Relaxed point defects in LiGa3Hg33Se36 (P31m)

Each is one defect in a periodic cell, named by the atoms that it adds and removes. Nearby atoms may have rearranged, and its site needn't be the most stable one. Unless it was free, the lattice is the bulk crystal's, which may come from another functional.

One interstitial H atom (Ga3HHg33LiSe36), relaxed in r2SCAN+rVV10 with the lattice free:
74
Lattice="0 0 -10.4083 -7.59 -13.1463 0.0001 -7.59 13.1463 0" pbc="T T T"
Ga -11.306 -6.483 -10.372
Ga -3.921 -6.542 -10.372
Hg -7.596 -4.381 -10.385
Ga -7.562 -0.117 -10.372
Hg -11.402 1.994 -10.363
Hg -3.624 2.283 -10.363
Hg -7.763 8.874 -10.363
Se -7.596 4.383 -8.101
Se -11.274 -6.528 -7.926
Se -3.898 -6.492 -7.926
Se -7.617 -0.122 -7.926
Se -7.634 -8.817 -7.797
Se -3.736 -2.195 -7.797
Se -11.42 -2.13 -7.797
Se -7.596 -4.381 -7.74
Se -0.006 0.001 -7.747
Se -11.292 2.167 -7.719
Se -3.829 2.291 -7.719
Se -7.668 8.692 -7.719
Hg -5.027 0.012 -7.187
Hg -12.667 4.344 -7.187
Hg -5.095 8.795 -7.187
Hg -8.683 2.187 -7.047
Hg -5.15 4.541 -7.048
Hg -8.955 6.423 -7.048
Hg -8.718 -6.614 -6.877
Hg -5.102 -4.235 -6.877
Hg -8.97 -2.293 -6.877
Hg -12.644 0.061 -6.878
Hg -1.329 2.174 -6.878
Hg -8.816 10.916 -6.878
Li -0.006 0.001 -5.098
Se -5.132 0.078 -4.456
Se -12.558 4.402 -4.456
Se -5.1 8.671 -4.456
Se -8.917 2.395 -4.367
Se -5.214 4.234 -4.367
Se -8.658 6.521 -4.367
Se -8.809 -10.963 -4.175
Se -8.838 -6.577 -4.231
Se -5.074 -4.358 -4.231
Se -8.877 -2.208 -4.231
Se -1.289 -2.14 -4.175
Se -12.69 -0.039 -4.175
Hg -10.009 0.122 -3.712
Hg -2.7 4.425 -3.712
Hg -10.08 8.603 -3.712
Hg -6.257 -6.663 -3.556
Hg -10.243 -4.399 -3.556
Hg -6.289 -2.08 -3.556
Hg -2.74 0.066 -3.399
Hg -13.764 2.337 -3.399
Hg -6.285 10.748 -3.399
Hg -6.555 2.025 -3.26
Hg -10.159 4.661 -3.26
Hg -6.074 6.464 -3.26
H -7.596 4.383 -1.948
Se -10.247 -8.527 -0.868
Se -2.68 -4.603 -0.868
Se -9.862 -0.012 -0.868
Se -6.343 -10.898 -0.755
Se -6.213 -6.496 -0.808
Se -10.12 -4.522 -0.808
Se -13.867 -2.207 -0.755
Se -6.457 -2.125 -0.808
Se -2.578 -0.037 -0.755
Se -6.253 1.743 -0.663
Se -10.555 4.541 -0.663
Se -5.981 6.867 -0.663
Hg -7.596 4.383 -0.281
Hg -0.006 0.001 -0.215
Hg -7.675 -8.664 -0.066
Hg -3.847 -2.307 -0.066
Hg -11.266 -2.17 -0.066
